Relaxed surfaces of YZn3Ga (I4mm)

Miller indices refer to the conventional cell with roughly a = 4.2 Å, c = 10.5 Å. A slab's termination, or an adsorbate's site, needn't be the most stable one. Unless it was free, the lattice is the bulk crystal's, which may come from another functional.

A (001) slab (3 Ga, 3 Y and 9 Zn atoms), relaxed in r2SCAN+rVV10 with the first 5 atoms held:
15
Lattice="4.0958 0 0 0 4.0958 0 0 0 29.7669" pbc="T T F"
Y 2.048 2.048 12.88
Ga 0 0 14.044
Zn 2.048 0 15.493
Zn 0 2.048 15.493
Zn 2.048 2.048 16.887
Y 0 0 8.061
Ga 2.048 2.048 8.602
Zn 2.048 0 10.271
Zn 0 2.048 10.271
Zn 0 0 11.659
Y 0 0 18.025
Ga 2.048 2.048 19.29
Zn 2.048 0 20.728
Zn 0 2.048 20.728
Zn 0 0 22.152

A (112) slab (6 Ga, 6 Y and 18 Zn atoms), relaxed in r2SCAN+rVV10 with the first 10 atoms held:
30
Lattice="5.7924 0 0 0 5.9784 0 0 0 29.1246" pbc="T T F"
Zn 0 0.699 12.717
Y 2.896 1.769 13.31
Zn 1.448 4.757 13.309
Zn 4.344 4.757 13.309
Ga 0 2.787 13.874
Zn 2.896 5.274 15.251
Y 0 0.366 15.844
Zn 1.448 3.354 15.843
Zn 4.344 3.354 15.843
Ga 2.896 1.384 16.407
Zn 0 3.341 7.819
Zn 1.639 1.547 8.149
Zn 4.154 1.547 8.149
Y 2.896 4.577 8.361
Ga 0 5.669 8.515
Zn 2.896 2.082 10.267
Zn 1.364 0.172 10.689
Zn 4.428 0.172 10.689
Y 0 3.186 10.81
Ga 2.896 4.233 11.334
Zn 0 3.773 17.786
Y 2.896 4.875 18.321
Zn 1.509 1.905 18.467
Zn 4.284 1.905 18.467
Ga 0 5.911 18.865
Zn 2.896 2.345 20.556
Y 0 3.483 20.832
Zn 1.309 0.44 20.988
Zn 4.483 0.44 20.988
Ga 2.896 4.577 21.483

A (103) slab (6 Ga, 6 Y and 18 Zn atoms), relaxed in r2SCAN+rVV10 with the first 10 atoms held:
30
Lattice="4.0958 0 0 -2.0479 8.0684 0 0 0 29.9024" pbc="T T F"
Zn 0 3.525 12.96
Ga 0 1.025 13.184
Y 0 6.78 13.625
Zn 2.048 4.428 14.021
Zn 2.048 1.965 14.287
Zn 0 0.406 15.615
Ga 2.048 5.975 15.839
Y 0 3.661 16.28
Zn 2.048 1.309 16.676
Zn 0 6.915 16.942
Zn 2.048 1.782 7.874
Ga 0 7.302 7.968
Zn 0 2.932 8.38
Y 2.048 5.177 8.548
Zn 0 0.38 8.84
Zn 0 6.601 10.436
Ga 0 4.082 10.521
Y 2.048 1.848 11.02
Zn 2.048 7.592 11.276
Zn 2.048 5.096 11.665
Zn 2.048 5.362 18.241
Ga 2.048 2.815 18.604
Y 0 0.517 18.873
Zn 0 6.379 19.344
Zn 0 3.893 19.456
Zn 2.048 1.972 21.084
Y 2.048 5.326 21.337
Ga 0 7.465 21.542
Zn 0 0.595 21.942
Zn 0 3.143 21.858

A (213) slab (7 Ga, 7 Y and 21 Zn atoms), relaxed in r2SCAN+rVV10 with the first 13 atoms held:
35
Lattice="5.9784 0 0 1.403 9.0505 0 0 0 26.4091" pbc="T T F"
Zn 1.584 9.022 11.056
Zn 6.16 2.752 11.867
Ga 4.19 1.204 12.003
Y 3.172 4.142 12.273
Zn 2.102 7.089 12.515
Zn 6.16 5.533 12.677
Zn 6.16 8.313 13.488
Ga 4.19 6.765 13.625
Y 1.769 0.653 13.894
Zn 0.699 3.599 14.136
Zn 4.757 2.043 14.299
Zn 4.757 4.823 15.11
Ga 2.787 3.275 15.246
Zn 4.691 8.783 7.826
Zn 2.934 7.134 8.177
Zn 1.382 1.053 8.521
Ga 6.91 8.426 8.645
Y 4.542 2.163 9.164
Zn 1.566 3.426 9.336
Zn 3.443 5.029 9.335
Zn 1.508 6.365 10.171
Ga 5.629 4.699 10.306
Y 4.635 7.62 10.716
Zn 2.086 1.496 10.897
Y 1.719 6.233 15.416
Zn 5.324 0.128 15.787
Zn 4.722 7.588 15.932
Zn 3.434 1.444 16.895
Y 6.329 2.745 17.045
Ga 2.869 8.967 17.136
Zn 5.206 5.548 17.458
Zn 3.253 3.993 17.616
Zn 3.199 6.78 18.221
Y 6.263 8.101 18.436
Ga 1.343 5.231 18.57

A (110) slab (12 Ga, 12 Y and 36 Zn atoms), relaxed in r2SCAN+rVV10:
60
Lattice="5.7924 0 0 0 10.4601 0 0 0 32.6771" pbc="T T F"
Zn 1.302 2.528 7.834
Zn 4.49 2.528 7.834
Ga 2.896 0.943 8.862
Zn 0 4.305 8.95
Ga 0 6.742 8.884
Zn 2.896 8.979 9.134
Y 2.896 5.372 9.201
Y 0 10.283 9.203
Zn 1.473 2.638 10.434
Zn 4.319 2.638 10.434
Zn 1.392 7.793 10.652
Zn 4.4 7.793 10.652
Ga 0 1.22 11.946
Y 2.896 0.066 11.956
Zn 2.896 3.97 11.987
Y 0 5.158 11.966
Ga 2.896 6.36 12.042
Zn 0 9.289 12.049
Zn 1.438 2.612 13.439
Zn 4.354 2.612 13.439
Zn 1.448 7.853 13.467
Zn 4.344 7.853 13.467
Y 0 0.038 14.892
Ga 2.896 1.192 14.894
Zn 0 3.988 14.903
Y 2.896 5.201 14.898
Ga 0 6.365 14.883
Zn 2.896 9.272 14.88
Zn 1.447 7.847 16.297
Zn 4.345 7.847 16.297
Zn 1.447 2.617 16.38
Zn 4.345 2.617 16.38
Ga 0 1.135 17.794
Zn 2.896 4.042 17.797
Y 0 5.268 17.785
Ga 2.896 6.422 17.783
Zn 0 9.218 17.774
Y 2.896 10.431 17.779
Zn 1.448 2.623 19.21
Zn 4.344 2.623 19.21
Zn 1.438 7.842 19.239
Zn 4.354 7.842 19.239
Ga 2.896 1.13 20.635
Zn 0 4.059 20.628
Y 2.896 5.296 20.721
Ga 0 6.45 20.731
Zn 2.896 9.2 20.69
Y 0 10.388 20.711
Zn 1.392 2.563 22.025
Zn 4.4 2.563 22.025
Zn 1.473 7.868 22.243
Zn 4.319 7.868 22.243
Y 2.896 0.142 23.476
Zn 2.896 3.749 23.543
Y 0 5.053 23.474
Zn 0 9.535 23.728
Ga 0 1.511 23.794
Ga 2.896 6.173 23.815
Zn 1.302 7.758 24.843
Zn 4.49 7.758 24.843

A (211) slab (6 Ga, 6 Y and 18 Zn atoms), relaxed in r2SCAN+rVV10 with the first 12 atoms held:
30
Lattice="5.9784 0 0 1.7693 8.134 0 0 0 25.8852" pbc="T T F"
Zn 4.757 6.586 11.018
Zn 2.102 3.15 11.259
Ga 4.19 4.231 11.67
Zn 1.584 0.82 11.92
Y 1.769 6.071 12.372
Zn 6.16 3.187 12.822
Zn 5.274 7.885 13.063
Ga 5.593 0.832 13.474
Zn 4.757 5.555 13.725
Y 3.172 2.673 14.176
Zn 3.354 7.923 14.627
Zn 6.677 4.486 14.867
Ga 6.132 3.757 7.785
Zn 4.178 2.132 7.871
Zn 4.821 8.025 8.538
Y 3.219 4.763 8.86
Zn 1.612 2.008 9.011
Zn 6.566 6.408 9.197
Ga 2.672 7.667 9.701
Zn 6.161 4.199 10.239
Y 4.638 1.345 10.677
Ga 2.823 5.539 15.27
Zn 6.281 2.102 15.506
Y 6.341 7.351 15.909
Zn 2.398 1.111 16.721
Zn 4.813 4.763 16.685
Ga 4.426 2.381 17.309
Zn 3.325 6.916 17.283
Y 1.731 3.965 17.529
Zn 0.26 0.808 17.938

A (215) slab (8 Ga, 8 Y and 24 Zn atoms), relaxed in r2SCAN+rVV10 with the first 18 atoms held:
40
Lattice="8.3242 0 0 -3.286 7.6482 0 0 0 25.6359" pbc="T T F"
Zn 4.533 3.595 10.635
Y 4.293 0.462 10.752
Ga 0.731 5.002 10.829
Zn 3.153 5.6 11.095
Zn 7.447 0.578 11.784
Zn 1.51 1.199 12.013
Y -2.015 5.715 12.13
Ga 6.032 2.607 12.207
Zn 0.13 3.204 12.473
Zn 1.138 5.831 13.162
Zn 3.525 6.452 13.391
Y 3.286 3.319 13.508
Ga 3.009 0.211 13.586
Zn 5.432 0.809 13.852
Zn 6.439 3.435 14.541
Zn 0.502 4.056 14.769
Y 0.263 0.924 14.886
Ga 5.024 5.464 14.964
Zn 3.172 0.265 7.854
Ga 1.719 2.302 7.935
Zn 5.55 0.819 8.001
Zn 4.197 2.883 8.246
Y 2.108 5.221 8.236
Zn 5.215 5.209 8.841
Zn -0.776 5.894 9.115
Ga 3.917 7.322 9.357
Y -0.92 2.838 9.452
Zn 1.245 0.381 9.632
Zn 2.171 2.94 10.411
Zn -0.885 6.046 15.15
Zn 3.284 1.096 16.018
Zn 5.711 1.649 16.206
Y 2.189 6.211 16.212
Ga 1.962 3.212 16.558
Zn 4.367 3.733 16.673
Y -0.89 3.742 17.43
Zn 5.199 6.154 17.453
Zn -0.7 6.792 17.508
Zn 1.152 1.202 17.776
Ga 7.122 0.555 17.85

A (301) slab (8 Ga, 8 Y and 24 Zn atoms), relaxed in r2SCAN+rVV10 with the first 16 atoms held:
40
Lattice="4.0958 0 0 -2.0479 15.8233 0 0 0 25.7921" pbc="T T F"
Ga 2.048 11.261 10.847
Zn 0 12.698 11.034
Y 2.048 15.293 11.373
Zn 2.048 2.061 11.711
Zn 0 3.443 11.892
Ga 0 5.809 12.201
Zn 2.048 7.247 12.388
Y 0 9.842 12.727
Zn 2.048 12.433 13.065
Zn 0 13.815 13.246
Ga 2.048 0.358 13.554
Zn 0 1.796 13.742
Y 2.048 4.391 14.081
Zn 0 6.982 14.419
Zn 2.048 8.364 14.599
Ga 2.048 10.73 14.908
Zn 0.001 4.288 8.011
Ga 0.003 6.815 8.057
Zn 2.049 2.83 8.157
Zn 2.051 8.13 8.152
Y 0.001 10.378 8.787
Zn 2.048 12.79 8.88
Zn 0 14.147 8.987
Ga 2.049 0.742 9.469
Zn 0.001 2.254 9.666
Y 2.048 5.197 10.001
Zn 0 7.579 10.491
Zn 2.048 8.884 10.529
Zn 0.001 12.179 15.108
Y 2.047 14.804 15.507
Zn 2.046 1.609 15.674
Zn -0.002 3.036 15.89
Ga -0.003 5.456 16.539
Zn 2.046 6.791 16.507
Y -0.001 9.321 16.601
Zn 2.047 11.874 17.12
Zn 0 13.327 17.388
Ga 2.046 0.044 17.693
Zn -0.001 1.421 17.826
Y 2.046 3.703 17.88

A (101) slab (8 Ga, 8 Y and 24 Zn atoms), relaxed in r2SCAN+rVV10 with the first 18 atoms held:
40
Lattice="4.0958 0 0 0 11.2334 0 0 0 30.5555" pbc="T T F"
Zn 2.048 0.94 12.417
Zn 0 6.556 12.417
Zn 0 2.237 12.925
Zn 2.048 7.854 12.925
Ga 0 4.46 13.795
Ga 2.048 10.076 13.795
Zn 0 0.193 14.324
Zn 2.048 5.81 14.324
Y 2.048 2.63 15.278
Y 0 8.246 15.278
Zn 0 5.063 16.231
Zn 2.048 10.68 16.231
Zn 0 0.744 16.739
Zn 2.048 6.361 16.739
Ga 0 2.966 17.609
Ga 2.048 8.583 17.609
Zn 2.048 4.316 18.138
Zn 0 9.933 18.138
Y 0 0.157 7.898
Zn 2.048 2.325 8.507
Zn 0 8.122 8.797
Zn 2.048 9.392 8.823
Zn 0 3.628 8.939
Ga 0 5.898 9.917
Ga 2.048 0.285 10.025
Zn 2.048 7.339 10.432
Zn 0 1.675 10.555
Y 2.048 4.138 11.436
Y 0 9.769 11.528
Y 2.048 1.087 19.022
Y 0 6.774 19.126
Zn 2.048 9.225 19.971
Zn 0 3.501 20.151
Zn 0 10.559 20.503
Zn 2.048 4.989 20.605
Zn 2.048 2.707 21.643
Ga 2.048 7.254 21.596
Ga 0 1.428 21.799
Zn 0 8.531 22.006
Y 2.048 10.682 22.621

A (100) slab (6 Ga, 6 Y and 18 Zn atoms), relaxed in r2SCAN+rVV10:
30
Lattice="4.0958 0 0 0 10.4601 0 0 0 25.5396" pbc="T T F"
Ga 0 6.657 7.529
Zn 2.048 8.009 7.508
Zn 0 4.109 7.568
Zn 2.048 2.627 7.708
Y 0 10.306 7.824
Zn 0 2.581 9.617
Y 2.048 5.335 9.609
Ga 2.048 1.082 9.661
Zn 2.048 9.134 9.735
Zn 0 7.8 9.814
Zn 2.048 2.576 11.686
Zn 0 3.968 11.669
Ga 0 6.341 11.794
Zn 2.048 7.8 11.822
Y 0 10.391 11.767
Ga 2.048 1.111 13.745
Zn 0 2.57 13.717
Y 2.048 5.161 13.773
Zn 0 7.806 13.853
Zn 2.048 9.198 13.871
Zn 2.048 2.57 15.726
Zn 0 3.904 15.805
Y 0 0.105 15.93
Ga 0 6.312 15.878
Zn 2.048 7.811 15.923
Y 2.048 5.076 17.715
Zn 0 7.857 17.832
Ga 2.048 1.427 18.011
Zn 0 2.779 18.031
Zn 2.048 9.339 17.971

A (323) slab (10 Ga, 10 Y and 30 Zn atoms), relaxed in r2SCAN+rVV10 with the first 18 atoms held:
50
Lattice="8.3242 0 0 2.7599 9.7585 0 0 0 25.9399" pbc="T T F"
Zn 10.207 7.317 10.999
Zn 3.898 9.326 11.539
Ga 7.784 7.49 11.63
Y 6.309 0.57 11.809
Zn 7.555 3.452 11.97
Zn 3.153 1.576 12.079
Zn 5.168 3.584 12.619
Ga 0.731 1.749 12.71
Y 2.015 4.588 12.889
Zn 3.262 7.469 13.05
Zn 7.184 5.593 13.159
Zn 9.199 7.602 13.699
Ga 4.761 5.766 13.79
Y 6.046 8.605 13.969
Zn 4.533 1.728 14.131
Zn 2.89 9.611 14.239
Zn 2.146 1.861 14.779
Ga 6.032 0.025 14.87
Zn 9.456 5.506 7.785
Zn 5.33 6.661 7.903
Ga 7.107 4.988 8.105
Zn 2.916 7.118 8.43
Y 8.058 8.046 8.697
Zn 6.292 1.253 8.804
Zn 4.861 9.003 8.837
Zn 3.86 1.076 9.08
Ga 10.764 9.34 9.374
Y 0.97 2.311 9.705
Zn 6.309 3.455 9.837
Zn 2.367 5.115 9.873
Ga 3.859 3.274 10.334
Zn 8.223 5.318 10.451
Y 5.088 6.243 10.815
Zn 6.269 9.181 10.928
Y 7.235 2.952 14.971
Zn 4.08 3.87 15.325
Zn 8.418 5.939 15.253
Ga 1.608 4.154 15.847
Zn 6.008 5.772 15.938
Y 3.037 6.909 16.073
Zn 4.343 9.667 16.405
Zn 8.467 7.997 16.734
Zn 7.462 0.148 16.986
Y 4.324 1.074 17.137
Ga 5.989 7.927 17.132
Zn 1.049 2.138 17.453
Zn 5.349 3.967 17.52
Zn 2.945 3.728 17.89
Y 8.14 5.1 17.989
Ga 7.004 2.315 18.117
